Relaxed crystal structures

Y3ZrO6 (R-3), relaxed in r2SCAN:
{"group": "R-3", "cell": {"a": 9.476, "c": 11.17}, "sites": [["Y", "18f", 0.0368, 0.256, 0.2166], ["Zr", "3a", 0, 0, 0], ["Zr", "3b", 0, 0, 0.5], ["O", "18f", 0.0289, 0.2278, 0.4151], ["O", "18f", 0.032, 0.1871, 0.8849]]}

Y17FeZr6O36 (P1), relaxed in r2SCAN:
{"group": "P1", "cell": {"a": 9.381, "b": 9.386, "c": 11.292, "alpha": 90.35, "beta": 90.28, "gamma": 59.78}, "sites": [["Fe", "1a", 0.6909, 0.879, 0.5694], ["Y", "1a", 0.3041, 0.1025, 0.4522], ["Y", "1a", 0.4051, 0.7016, 0.5512], ["Y", "1a", 0.6019, 0.2906, 0.4523], ["Y", "1a", 0.896, 0.4025, 0.5514], ["Y", "1a", 0.1015, 0.6021, 0.4541], ["Y", "1a", 0.3642, 0.5457, 0.8837], ["Y", "1a", 0.952, 0.7803, 0.7775], ["Y", "1a", 0.0892, 0.3693, 0.8819], ["Y", "1a", 0.2679, 0.9566, 0.7845], ["Y", "1a", 0.5439, 0.0905, 0.8823], ["Y", "1a", 0.7766, 0.2679, 0.7854], ["Y", "1a", 0.0439, 0.2169, 0.2166], ["Y", "1a", 0.6303, 0.4632, 0.1204], ["Y", "1a", 0.7414, 0.0462, 0.2103], ["Y", "1a", 0.9119, 0.632, 0.1176], ["Y", "1a", 0.2163, 0.7456, 0.2176], ["Y", "1a", 0.4589, 0.9126, 0.1184], ["Zr", "1a", 0.0018, -0.0004, -0.0048], ["Zr", "1a", -0.0006, -0.0001, 0.484], ["Zr", "1a", 0.6703, 0.6743, 0.3467], ["Zr", "1a", 0.6667, 0.6662, 0.8602], ["Zr", "1a", 0.3385, 0.3295, 0.6577], ["Zr", "1a", 0.3328, 0.3377, 0.1428], ["O", "1a", 0.031, 0.1942, 0.4126], ["O", "1a", 0.9701, 0.8245, 0.5882], ["O", "1a", 0.7901, 0.0401, 0.3978], ["O", "1a", 0.211, 0.9718, 0.592], ["O", "1a", 0.1952, 0.776, 0.4137], ["O", "1a", 0.8221, 0.2108, 0.5923], ["O", "1a", 0.3629, 0.4866, 0.5396], ["O", "1a", 0.6431, 0.5085, 0.4619], ["O", "1a", 0.1534, 0.3605, 0.5381], ["O", "1a", 0.8475, 0.645, 0.4715], ["O", "1a", 0.4985, 0.1417, 0.543], ["O", "1a", 0.5111, 0.8486, 0.4678], ["O", "1a", 0.6869, 0.8515, 0.74], ["O", "1a", 0.6339, 0.469, 0.9218], ["O", "1a", 0.4573, 0.6903, 0.7443], ["O", "1a", 0.8967, 0.6388, 0.9192], ["O", "1a", 0.8521, 0.4568, 0.7451], ["O", "1a", 0.4685, 0.8991, 0.9203], ["O", "1a", 0.0343, 0.1551, 0.8769], ["O", "1a", 0.3047, 0.1746, 0.7688], ["O", "1a", 0.811, 0.0348, 0.8764], ["O", "1a", 0.5213, 0.3072, 0.7703], ["O", "1a", 0.1523, 0.8136, 0.8739], ["O", "1a", 0.1722, 0.5225, 0.7658], ["O", "1a", 0.3611, 0.5402, 0.0813], ["O", "1a", 0.3089, 0.1466, 0.2586], ["O", "1a", 0.1032, 0.3627, 0.0799], ["O", "1a", 0.5434, 0.3111, 0.2565], ["O", "1a", 0.5323, 0.1053, 0.0791], ["O", "1a", 0.1437, 0.5513, 0.2583], ["O", "1a", 0.701, 0.8275, 0.2326], ["O", "1a", 0.967, 0.8448, 0.108], ["O", "1a", 0.4765, 0.7044, 0.2369], ["O", "1a", 0.1932, 0.9659, 0.1068], ["O", "1a", 0.8272, 0.479, 0.2361], ["O", "1a", 0.844, 0.1937, 0.1087]]}

Y3ZrO6 (R3), no spin, relaxed in r2SCAN:
{"group": "R3", "cell": {"a": 9.422, "c": 11.28}, "sites": [["Y", "9b", 0.0412, 0.2651, 0.2166], ["Y", "9b", 0.9655, 0.7525, 0.7848], ["Zr", "3a", 0, 0, 0.0077], ["Zr", "3a", 0, 0, 0.5289], ["O", "9b", 0.0309, 0.2198, 0.4134], ["O", "9b", 0.9754, 0.7741, 0.5883], ["O", "9b", 0.0268, 0.1874, 0.8971], ["O", "9b", 0.9647, 0.8127, 0.1263]]}

Y17Zr6MoO36 (P1), relaxed in r2SCAN:
{"group": "P1", "cell": {"a": 9.39, "b": 9.465, "c": 11.234, "alpha": 90.27, "beta": 90.15, "gamma": 59.99}, "sites": [["Mo", "1a", 0.7287, 0.7916, 0.5678], ["Y", "1a", 0.3032, 0.1107, 0.4572], ["Y", "1a", 0.4173, 0.7028, 0.5466], ["Y", "1a", 0.5988, 0.2849, 0.4524], ["Y", "1a", 0.8837, 0.416, 0.549], ["Y", "1a", 0.1165, 0.5909, 0.4548], ["Y", "1a", 0.3781, 0.5583, 0.8802], ["Y", "1a", 0.9619, 0.7883, 0.7765], ["Y", "1a", 0.0646, 0.377, 0.8787], ["Y", "1a", 0.248, 0.9639, 0.7823], ["Y", "1a", 0.553, 0.0682, 0.8802], ["Y", "1a", 0.7878, 0.2407, 0.784], ["Y", "1a", 0.035, 0.2261, 0.2193], ["Y", "1a", 0.6289, 0.4384, 0.1161], ["Y", "1a", 0.7365, 0.0374, 0.2114], ["Y", "1a", 0.9303, 0.6284, 0.1162], ["Y", "1a", 0.2257, 0.7356, 0.2154], ["Y", "1a", 0.4378, 0.9314, 0.1149], ["Zr", "1a", 0.002, -0.0025, 0.0045], ["Zr", "1a", -0.0036, -0.0004, 0.5206], ["Zr", "1a", 0.6654, 0.6676, 0.3275], ["Zr", "1a", 0.6751, 0.6673, 0.8001], ["Zr", "1a", 0.3372, 0.3325, 0.6685], ["Zr", "1a", 0.3314, 0.3332, 0.1839], ["O", "1a", 0.0334, 0.1889, 0.4117], ["O", "1a", 0.9525, 0.8043, 0.5791], ["O", "1a", 0.8101, 0.0454, 0.3908], ["O", "1a", 0.2299, 0.9711, 0.5853], ["O", "1a", 0.1894, 0.7828, 0.4109], ["O", "1a", 0.8011, 0.2289, 0.5871], ["O", "1a", 0.3647, 0.4941, 0.5581], ["O", "1a", 0.6353, 0.5063, 0.434], ["O", "1a", 0.146, 0.3646, 0.5572], ["O", "1a", 0.8664, 0.6202, 0.4261], ["O", "1a", 0.4862, 0.1581, 0.5516], ["O", "1a", 0.5199, 0.8459, 0.449], ["O", "1a", 0.6867, 0.8785, 0.7442], ["O", "1a", 0.6407, 0.4822, 0.926], ["O", "1a", 0.4431, 0.6949, 0.7433], ["O", "1a", 0.8722, 0.6412, 0.9222], ["O", "1a", 0.861, 0.4263, 0.7482], ["O", "1a", 0.4817, 0.877, 0.9227], ["O", "1a", 0.0319, 0.1562, 0.8976], ["O", "1a", 0.2977, 0.1802, 0.788], ["O", "1a", 0.8112, 0.0257, 0.8991], ["O", "1a", 0.5208, 0.3003, 0.7924], ["O", "1a", 0.1629, 0.8115, 0.8965], ["O", "1a", 0.178, 0.5223, 0.7907], ["O", "1a", 0.3592, 0.5149, 0.0763], ["O", "1a", 0.3073, 0.1376, 0.2573], ["O", "1a", 0.1223, 0.362, 0.0758], ["O", "1a", 0.5517, 0.3045, 0.2538], ["O", "1a", 0.5092, 0.1249, 0.0754], ["O", "1a", 0.139, 0.5563, 0.256], ["O", "1a", 0.6913, 0.8234, 0.2039], ["O", "1a", 0.973, 0.8424, 0.1246], ["O", "1a", 0.4817, 0.6948, 0.2043], ["O", "1a", 0.1815, 0.9717, 0.1303], ["O", "1a", 0.8223, 0.4831, 0.2029], ["O", "1a", 0.8448, 0.183, 0.1246]]}

Y17Zr6VO36 (P1), relaxed in r2SCAN:
{"group": "P1", "cell": {"a": 9.367, "b": 9.382, "c": 11.267, "alpha": 90.35, "beta": 90.46, "gamma": 59.95}, "sites": [["V", "1a", 0.7126, 0.8943, 0.5431], ["Y", "1a", 0.3081, 0.1194, 0.4504], ["Y", "1a", 0.4043, 0.7117, 0.5464], ["Y", "1a", 0.582, 0.2958, 0.4509], ["Y", "1a", 0.8923, 0.4009, 0.5459], ["Y", "1a", 0.1221, 0.5807, 0.4502], ["Y", "1a", 0.3663, 0.5635, 0.8819], ["Y", "1a", 0.9546, 0.7743, 0.7716], ["Y", "1a", 0.0701, 0.3706, 0.8798], ["Y", "1a", 0.2641, 0.9631, 0.7803], ["Y", "1a", 0.561, 0.0676, 0.8783], ["Y", "1a", 0.7699, 0.2671, 0.7803], ["Y", "1a", 0.0362, 0.2092, 0.2156], ["Y", "1a", 0.6251, 0.4546, 0.1203], ["Y", "1a", 0.7563, 0.037, 0.2144], ["Y", "1a", 0.9255, 0.6241, 0.1172], ["Y", "1a", 0.2105, 0.7562, 0.2149], ["Y", "1a", 0.4516, 0.9252, 0.1175], ["Zr", "1a", -0.001, -0.0009, -0.0112], ["Zr", "1a", -0.0038, 0, 0.4734], ["Zr", "1a", 0.6711, 0.6762, 0.3415], ["Zr", "1a", 0.666, 0.6683, 0.847], ["Zr", "1a", 0.3379, 0.3314, 0.6711], ["Zr", "1a", 0.335, 0.3333, 0.1906], ["O", "1a", 0.0365, 0.1973, 0.4126], ["O", "1a", 0.97, 0.8219, 0.5842], ["O", "1a", 0.7671, 0.0275, 0.4095], ["O", "1a", 0.2111, 0.9748, 0.5898], ["O", "1a", 0.2007, 0.7696, 0.4124], ["O", "1a", 0.8156, 0.2128, 0.5876], ["O", "1a", 0.3651, 0.4936, 0.5649], ["O", "1a", 0.6355, 0.5139, 0.4535], ["O", "1a", 0.1486, 0.3608, 0.5634], ["O", "1a", 0.8606, 0.6324, 0.4577], ["O", "1a", 0.5049, 0.1403, 0.571], ["O", "1a", 0.5154, 0.8579, 0.4587], ["O", "1a", 0.6899, 0.841, 0.7379], ["O", "1a", 0.6377, 0.4759, 0.9222], ["O", "1a", 0.4566, 0.6932, 0.7423], ["O", "1a", 0.8881, 0.6387, 0.9205], ["O", "1a", 0.8471, 0.4576, 0.7413], ["O", "1a", 0.4723, 0.8886, 0.9211], ["O", "1a", 0.0249, 0.1575, 0.8675], ["O", "1a", 0.3052, 0.1788, 0.7929], ["O", "1a", 0.816, 0.0257, 0.8644], ["O", "1a", 0.5148, 0.3078, 0.7976], ["O", "1a", 0.153, 0.8188, 0.8651], ["O", "1a", 0.1759, 0.5178, 0.7909], ["O", "1a", 0.359, 0.5248, 0.0754], ["O", "1a", 0.3062, 0.1315, 0.2516], ["O", "1a", 0.1205, 0.3597, 0.0735], ["O", "1a", 0.5652, 0.3063, 0.2519], ["O", "1a", 0.5205, 0.1205, 0.0726], ["O", "1a", 0.1335, 0.5642, 0.252], ["O", "1a", 0.7028, 0.8246, 0.2201], ["O", "1a", 0.968, 0.8418, 0.0975], ["O", "1a", 0.4766, 0.7052, 0.2253], ["O", "1a", 0.1912, 0.967, 0.097], ["O", "1a", 0.8258, 0.4778, 0.2247], ["O", "1a", 0.8414, 0.1926, 0.0964]]}

Y17NiZr6O36 (P1), relaxed in r2SCAN:
{"group": "P1", "cell": {"a": 9.456, "b": 9.483, "c": 11.207, "alpha": 90.66, "beta": 90.37, "gamma": 59.74}, "sites": [["Ni", "1a", 0.7502, 0.7519, 0.6063], ["Y", "1a", 0.3038, 0.1074, 0.4502], ["Y", "1a", 0.4015, 0.7075, 0.5474], ["Y", "1a", 0.6059, 0.2904, 0.4501], ["Y", "1a", 0.8923, 0.4123, 0.5571], ["Y", "1a", 0.0991, 0.6134, 0.4585], ["Y", "1a", 0.3665, 0.5437, 0.8813], ["Y", "1a", 0.9524, 0.7762, 0.7788], ["Y", "1a", 0.0915, 0.3674, 0.881], ["Y", "1a", 0.2703, 0.9552, 0.7886], ["Y", "1a", 0.5426, 0.0852, 0.8794], ["Y", "1a", 0.7765, 0.2629, 0.7931], ["Y", "1a", 0.0397, 0.2268, 0.2144], ["Y", "1a", 0.6299, 0.4498, 0.1234], ["Y", "1a", 0.7366, 0.0434, 0.2072], ["Y", "1a", 0.9201, 0.6304, 0.1218], ["Y", "1a", 0.2259, 0.7334, 0.2123], ["Y", "1a", 0.4484, 0.9214, 0.1244], ["Zr", "1a", 0.0046, -0.0049, -0.0019], ["Zr", "1a", 0.0032, 0.0064, 0.5013], ["Zr", "1a", 0.6657, 0.6767, 0.3458], ["Zr", "1a", 0.6708, 0.6636, 0.8435], ["Zr", "1a", 0.3382, 0.3319, 0.6536], ["Zr", "1a", 0.3323, 0.3333, 0.1399], ["O", "1a", 0.037, 0.1878, 0.4085], ["O", "1a", 1.0151, 0.8228, 0.6009], ["O", "1a", 0.8187, 0.0526, 0.3854], ["O", "1a", 0.2168, 0.9785, 0.5945], ["O", "1a", 0.181, 0.7956, 0.4021], ["O", "1a", 0.8243, 0.2123, 0.5974], ["O", "1a", 0.3591, 0.497, 0.5382], ["O", "1a", 0.643, 0.5089, 0.4573], ["O", "1a", 0.1453, 0.3709, 0.5405], ["O", "1a", 0.8489, 0.6445, 0.4617], ["O", "1a", 0.4827, 0.1675, 0.5267], ["O", "1a", 0.4722, 0.8497, 0.431], ["O", "1a", 0.681, 0.8536, 0.7535], ["O", "1a", 0.6327, 0.4715, 0.9259], ["O", "1a", 0.456, 0.6898, 0.7442], ["O", "1a", 0.8971, 0.6328, 0.923], ["O", "1a", 0.8582, 0.4396, 0.755], ["O", "1a", 0.4661, 0.8935, 0.9272], ["O", "1a", 0.0395, 0.1486, 0.8844], ["O", "1a", 0.3069, 0.1731, 0.7656], ["O", "1a", 0.8126, 0.0314, 0.8827], ["O", "1a", 0.5232, 0.3038, 0.7698], ["O", "1a", 0.1562, 0.8101, 0.8811], ["O", "1a", 0.1742, 0.5207, 0.7692], ["O", "1a", 0.3617, 0.5306, 0.0794], ["O", "1a", 0.3063, 0.151, 0.2521], ["O", "1a", 0.1022, 0.3644, 0.0801], ["O", "1a", 0.5447, 0.3089, 0.2533], ["O", "1a", 0.531, 0.104, 0.0779], ["O", "1a", 0.1432, 0.5509, 0.2582], ["O", "1a", 0.6982, 0.8262, 0.2256], ["O", "1a", 0.9706, 0.8435, 0.1162], ["O", "1a", 0.4847, 0.6931, 0.2167], ["O", "1a", 0.1855, 0.9681, 0.1218], ["O", "1a", 0.823, 0.4828, 0.2254], ["O", "1a", 0.8462, 0.1868, 0.1153]]}

Y17MnZr6O36 (P1), relaxed in r2SCAN:
{"group": "P1", "cell": {"a": 9.386, "b": 9.394, "c": 11.26, "alpha": 90.13, "beta": 90.27, "gamma": 60}, "sites": [["Mn", "1a", 0.7034, 0.8976, 0.551], ["Y", "1a", 0.3027, 0.1024, 0.4543], ["Y", "1a", 0.4046, 0.7042, 0.549], ["Y", "1a", 0.5987, 0.2927, 0.4545], ["Y", "1a", 0.8954, 0.4015, 0.5487], ["Y", "1a", 0.1037, 0.6, 0.4539], ["Y", "1a", 0.3635, 0.5473, 0.8849], ["Y", "1a", 0.9511, 0.7783, 0.7761], ["Y", "1a", 0.0883, 0.3676, 0.884], ["Y", "1a", 0.2667, 0.9573, 0.7834], ["Y", "1a", 0.5452, 0.0881, 0.8831], ["Y", "1a", 0.7739, 0.27, 0.7842], ["Y", "1a", 0.0385, 0.2096, 0.2185], ["Y", "1a", 0.6271, 0.4534, 0.1245], ["Y", "1a", 0.753, 0.0386, 0.219], ["Y", "1a", 0.9218, 0.6268, 0.1218], ["Y", "1a", 0.2103, 0.7525, 0.2179], ["Y", "1a", 0.4514, 0.9222, 0.1225], ["Zr", "1a", -0.0012, -0.0006, -0.0076], ["Zr", "1a", -0.0027, -0.0009, 0.4743], ["Zr", "1a", 0.6697, 0.6726, 0.3441], ["Zr", "1a", 0.6662, 0.6693, 0.8485], ["Zr", "1a", 0.3352, 0.3319, 0.6605], ["Zr", "1a", 0.3337, 0.334, 0.141], ["O", "1a", 0.0318, 0.1957, 0.415], ["O", "1a", 0.9732, 0.8173, 0.5865], ["O", "1a", 0.7722, 0.0265, 0.4145], ["O", "1a", 0.2136, 0.9711, 0.5902], ["O", "1a", 0.1991, 0.7741, 0.4143], ["O", "1a", 0.8174, 0.213, 0.59], ["O", "1a", 0.3637, 0.4871, 0.542], ["O", "1a", 0.6409, 0.5095, 0.4588], ["O", "1a", 0.1522, 0.3616, 0.5407], ["O", "1a", 0.8528, 0.6364, 0.462], ["O", "1a", 0.491, 0.1476, 0.5453], ["O", "1a", 0.5127, 0.8487, 0.4622], ["O", "1a", 0.6885, 0.8456, 0.7392], ["O", "1a", 0.6332, 0.4757, 0.9247], ["O", "1a", 0.459, 0.6911, 0.7427], ["O", "1a", 0.8925, 0.6349, 0.9228], ["O", "1a", 0.847, 0.4608, 0.7419], ["O", "1a", 0.4719, 0.8938, 0.9235], ["O", "1a", 0.032, 0.1557, 0.8726], ["O", "1a", 0.3055, 0.1736, 0.7718], ["O", "1a", 0.8106, 0.0335, 0.8709], ["O", "1a", 0.5193, 0.3097, 0.7733], ["O", "1a", 0.1523, 0.8134, 0.871], ["O", "1a", 0.17, 0.5219, 0.7695], ["O", "1a", 0.3598, 0.5363, 0.0816], ["O", "1a", 0.308, 0.1405, 0.2573], ["O", "1a", 0.1054, 0.3592, 0.0808], ["O", "1a", 0.5522, 0.3068, 0.2572], ["O", "1a", 0.5341, 0.1062, 0.0801], ["O", "1a", 0.1416, 0.5529, 0.2567], ["O", "1a", 0.7035, 0.8224, 0.2262], ["O", "1a", 0.9682, 0.8409, 0.1025], ["O", "1a", 0.4765, 0.7045, 0.2293], ["O", "1a", 0.191, 0.968, 0.1022], ["O", "1a", 0.8231, 0.477, 0.2292], ["O", "1a", 0.8403, 0.192, 0.1019]]}

Y17Zr6WO36 (P1), relaxed in r2SCAN:
{"group": "P1", "cell": {"a": 9.413, "b": 9.498, "c": 11.227, "alpha": 90.21, "beta": 90.01, "gamma": 59.67}, "sites": [["W", "1a", 0.7079, 0.7938, 0.5786], ["Y", "1a", 0.2992, 0.1052, 0.4623], ["Y", "1a", 0.422, 0.7, 0.5494], ["Y", "1a", 0.6042, 0.2831, 0.4559], ["Y", "1a", 0.8788, 0.4201, 0.5499], ["Y", "1a", 0.1039, 0.6039, 0.4616], ["Y", "1a", 0.3813, 0.5537, 0.8795], ["Y", "1a", 0.9658, 0.792, 0.7799], ["Y", "1a", 0.0605, 0.3812, 0.8737], ["Y", "1a", 0.2499, 0.9616, 0.7835], ["Y", "1a", 0.5526, 0.0695, 0.8766], ["Y", "1a", 0.7869, 0.2433, 0.7892], ["Y", "1a", 0.0347, 0.228, 0.2236], ["Y", "1a", 0.6287, 0.4345, 0.1206], ["Y", "1a", 0.7343, 0.0365, 0.2156], ["Y", "1a", 0.929, 0.6313, 0.112], ["Y", "1a", 0.2264, 0.7333, 0.2201], ["Y", "1a", 0.4362, 0.931, 0.1125], ["Zr", "1a", 0.003, -0.0009, 0.009], ["Zr", "1a", -0.0054, 0, 0.5238], ["Zr", "1a", 0.6667, 0.6661, 0.3265], ["Zr", "1a", 0.6719, 0.6789, 0.7835], ["Zr", "1a", 0.3352, 0.3342, 0.6648], ["Zr", "1a", 0.3289, 0.3337, 0.1687], ["O", "1a", 0.032, 0.1867, 0.4128], ["O", "1a", 0.9424, 0.8113, 0.5817], ["O", "1a", 0.8106, 0.046, 0.3919], ["O", "1a", 0.2272, 0.9678, 0.586], ["O", "1a", 0.1836, 0.7867, 0.4124], ["O", "1a", 0.8002, 0.2306, 0.5898], ["O", "1a", 0.3629, 0.4937, 0.5514], ["O", "1a", 0.6349, 0.5025, 0.4248], ["O", "1a", 0.1434, 0.3683, 0.5509], ["O", "1a", 0.8578, 0.6299, 0.4307], ["O", "1a", 0.4803, 0.1619, 0.5422], ["O", "1a", 0.5189, 0.8462, 0.4468], ["O", "1a", 0.6989, 0.8925, 0.7412], ["O", "1a", 0.6418, 0.4564, 0.933], ["O", "1a", 0.4389, 0.6891, 0.7461], ["O", "1a", 0.8773, 0.6454, 0.9206], ["O", "1a", 0.8607, 0.4266, 0.7486], ["O", "1a", 0.477, 0.8839, 0.9201], ["O", "1a", 0.0338, 0.1566, 0.9032], ["O", "1a", 0.2952, 0.1826, 0.7822], ["O", "1a", 0.8107, 0.029, 0.9071], ["O", "1a", 0.5202, 0.2983, 0.7855], ["O", "1a", 0.1649, 0.8103, 0.904], ["O", "1a", 0.1789, 0.5238, 0.7855], ["O", "1a", 0.3569, 0.5119, 0.0765], ["O", "1a", 0.3043, 0.1543, 0.2639], ["O", "1a", 0.1244, 0.3651, 0.0703], ["O", "1a", 0.5358, 0.3017, 0.261], ["O", "1a", 0.5042, 0.1281, 0.0718], ["O", "1a", 0.1527, 0.5401, 0.2653], ["O", "1a", 0.6886, 0.8246, 0.201], ["O", "1a", 0.9763, 0.8395, 0.1313], ["O", "1a", 0.4809, 0.6949, 0.2017], ["O", "1a", 0.1819, 0.9743, 0.1373], ["O", "1a", 0.8247, 0.4845, 0.2004], ["O", "1a", 0.8437, 0.181, 0.1345]]}

Y17Zr6TiO36 (P1), relaxed in r2SCAN:
{"group": "P1", "cell": {"a": 9.382, "b": 9.388, "c": 11.248, "alpha": 90.21, "beta": 90.41, "gamma": 59.99}, "sites": [["Ti", "1a", 0.7132, 0.8903, 0.5412], ["Y", "1a", 0.3074, 0.1192, 0.451], ["Y", "1a", 0.4027, 0.7118, 0.5468], ["Y", "1a", 0.5807, 0.2962, 0.452], ["Y", "1a", 0.8924, 0.4001, 0.5458], ["Y", "1a", 0.1214, 0.5813, 0.4507], ["Y", "1a", 0.3656, 0.5639, 0.8814], ["Y", "1a", 0.9541, 0.775, 0.7709], ["Y", "1a", 0.0689, 0.3715, 0.8801], ["Y", "1a", 0.2635, 0.964, 0.781], ["Y", "1a", 0.5607, 0.0683, 0.8782], ["Y", "1a", 0.7691, 0.2679, 0.7807], ["Y", "1a", 0.0361, 0.2089, 0.2153], ["Y", "1a", 0.6246, 0.4533, 0.1198], ["Y", "1a", 0.7559, 0.0368, 0.2158], ["Y", "1a", 0.9246, 0.6246, 0.1176], ["Y", "1a", 0.21, 0.7557, 0.2145], ["Y", "1a", 0.451, 0.9258, 0.1178], ["Zr", "1a", -0.0019, -0.0008, -0.0111], ["Zr", "1a", -0.0027, -0.001, 0.4742], ["Zr", "1a", 0.6692, 0.673, 0.3404], ["Zr", "1a", 0.6655, 0.6693, 0.8471], ["Zr", "1a", 0.336, 0.332, 0.6714], ["Zr", "1a", 0.3344, 0.3333, 0.1909], ["O", "1a", 0.0362, 0.1971, 0.4124], ["O", "1a", 0.9786, 0.8149, 0.5826], ["O", "1a", 0.7665, 0.0289, 0.4138], ["O", "1a", 0.2112, 0.9752, 0.59], ["O", "1a", 0.2022, 0.7693, 0.4114], ["O", "1a", 0.8167, 0.2126, 0.5886], ["O", "1a", 0.3642, 0.4939, 0.5651], ["O", "1a", 0.6347, 0.5131, 0.4546], ["O", "1a", 0.1468, 0.3618, 0.5633], ["O", "1a", 0.858, 0.6345, 0.4575], ["O", "1a", 0.5005, 0.1414, 0.5708], ["O", "1a", 0.5147, 0.8562, 0.4579], ["O", "1a", 0.6888, 0.8438, 0.7371], ["O", "1a", 0.6367, 0.4768, 0.9221], ["O", "1a", 0.4557, 0.6946, 0.7426], ["O", "1a", 0.8873, 0.6395, 0.9205], ["O", "1a", 0.8457, 0.4592, 0.7411], ["O", "1a", 0.4722, 0.8891, 0.9213], ["O", "1a", 0.0239, 0.1584, 0.8678], ["O", "1a", 0.304, 0.1797, 0.7941], ["O", "1a", 0.8157, 0.0262, 0.8646], ["O", "1a", 0.5142, 0.3084, 0.797], ["O", "1a", 0.1523, 0.8193, 0.8653], ["O", "1a", 0.175, 0.5184, 0.7915], ["O", "1a", 0.3589, 0.524, 0.0753], ["O", "1a", 0.3055, 0.1315, 0.2516], ["O", "1a", 0.119, 0.3603, 0.0741], ["O", "1a", 0.5651, 0.3054, 0.2526], ["O", "1a", 0.5206, 0.1204, 0.0732], ["O", "1a", 0.133, 0.5641, 0.252], ["O", "1a", 0.7021, 0.8247, 0.2215], ["O", "1a", 0.9666, 0.8424, 0.0982], ["O", "1a", 0.4764, 0.704, 0.2242], ["O", "1a", 0.1906, 0.9673, 0.097], ["O", "1a", 0.8248, 0.477, 0.2247], ["O", "1a", 0.8409, 0.1919, 0.0971]]}

Y17Zr6TiO36 (P1), relaxed in r2SCANh:
{"group": "P1", "cell": {"a": 9.368, "b": 9.373, "c": 11.233, "alpha": 90.2, "beta": 90.39, "gamma": 60}, "sites": [["Ti", "1a", 0.7132, 0.8895, 0.5417], ["Y", "1a", 0.307, 0.1186, 0.4511], ["Y", "1a", 0.4025, 0.711, 0.547], ["Y", "1a", 0.5803, 0.2957, 0.452], ["Y", "1a", 0.8924, 0.3994, 0.5461], ["Y", "1a", 0.1213, 0.5807, 0.4508], ["Y", "1a", 0.3656, 0.5633, 0.8817], ["Y", "1a", 0.9545, 0.7743, 0.7713], ["Y", "1a", 0.069, 0.3707, 0.8806], ["Y", "1a", 0.2637, 0.9633, 0.7811], ["Y", "1a", 0.5609, 0.0676, 0.8786], ["Y", "1a", 0.769, 0.2674, 0.7809], ["Y", "1a", 0.0361, 0.2083, 0.2154], ["Y", "1a", 0.6245, 0.4522, 0.1199], ["Y", "1a", 0.7562, 0.0359, 0.216], ["Y", "1a", 0.9247, 0.624, 0.1179], ["Y", "1a", 0.2099, 0.7552, 0.2147], ["Y", "1a", 0.4509, 0.9252, 0.118], ["Zr", "1a", -0.0018, -0.0014, -0.011], ["Zr", "1a", -0.0025, -0.0017, 0.4739], ["Zr", "1a", 0.669, 0.6719, 0.3403], ["Zr", "1a", 0.6655, 0.6686, 0.848], ["Zr", "1a", 0.3358, 0.3316, 0.6718], ["Zr", "1a", 0.3344, 0.3326, 0.1916], ["O", "1a", 0.0359, 0.1966, 0.4126], ["O", "1a", 0.9793, 0.8142, 0.5831], ["O", "1a", 0.7668, 0.0294, 0.4137], ["O", "1a", 0.2113, 0.9744, 0.59], ["O", "1a", 0.2024, 0.7685, 0.4116], ["O", "1a", 0.8169, 0.2118, 0.5888], ["O", "1a", 0.3641, 0.4932, 0.5655], ["O", "1a", 0.6347, 0.5124, 0.4547], ["O", "1a", 0.1468, 0.3614, 0.5638], ["O", "1a", 0.8584, 0.6324, 0.4567], ["O", "1a", 0.4985, 0.1424, 0.5701], ["O", "1a", 0.514, 0.8552, 0.4571], ["O", "1a", 0.6892, 0.8435, 0.7394], ["O", "1a", 0.6365, 0.4761, 0.9223], ["O", "1a", 0.456, 0.694, 0.743], ["O", "1a", 0.8877, 0.6381, 0.9208], ["O", "1a", 0.8455, 0.4587, 0.7417], ["O", "1a", 0.4718, 0.8886, 0.9216], ["O", "1a", 0.0241, 0.1575, 0.868], ["O", "1a", 0.3042, 0.1791, 0.7942], ["O", "1a", 0.8158, 0.0258, 0.865], ["O", "1a", 0.514, 0.3078, 0.7971], ["O", "1a", 0.1524, 0.8187, 0.8656], ["O", "1a", 0.1751, 0.5177, 0.7919], ["O", "1a", 0.3589, 0.5231, 0.0756], ["O", "1a", 0.3053, 0.1308, 0.2516], ["O", "1a", 0.119, 0.3596, 0.0746], ["O", "1a", 0.5653, 0.3045, 0.2525], ["O", "1a", 0.5206, 0.1196, 0.0737], ["O", "1a", 0.1328, 0.5638, 0.2519], ["O", "1a", 0.7022, 0.8237, 0.2219], ["O", "1a", 0.9668, 0.8418, 0.0981], ["O", "1a", 0.4767, 0.7029, 0.2239], ["O", "1a", 0.1904, 0.9666, 0.0972], ["O", "1a", 0.8244, 0.4764, 0.2244], ["O", "1a", 0.8412, 0.191, 0.0973]]}
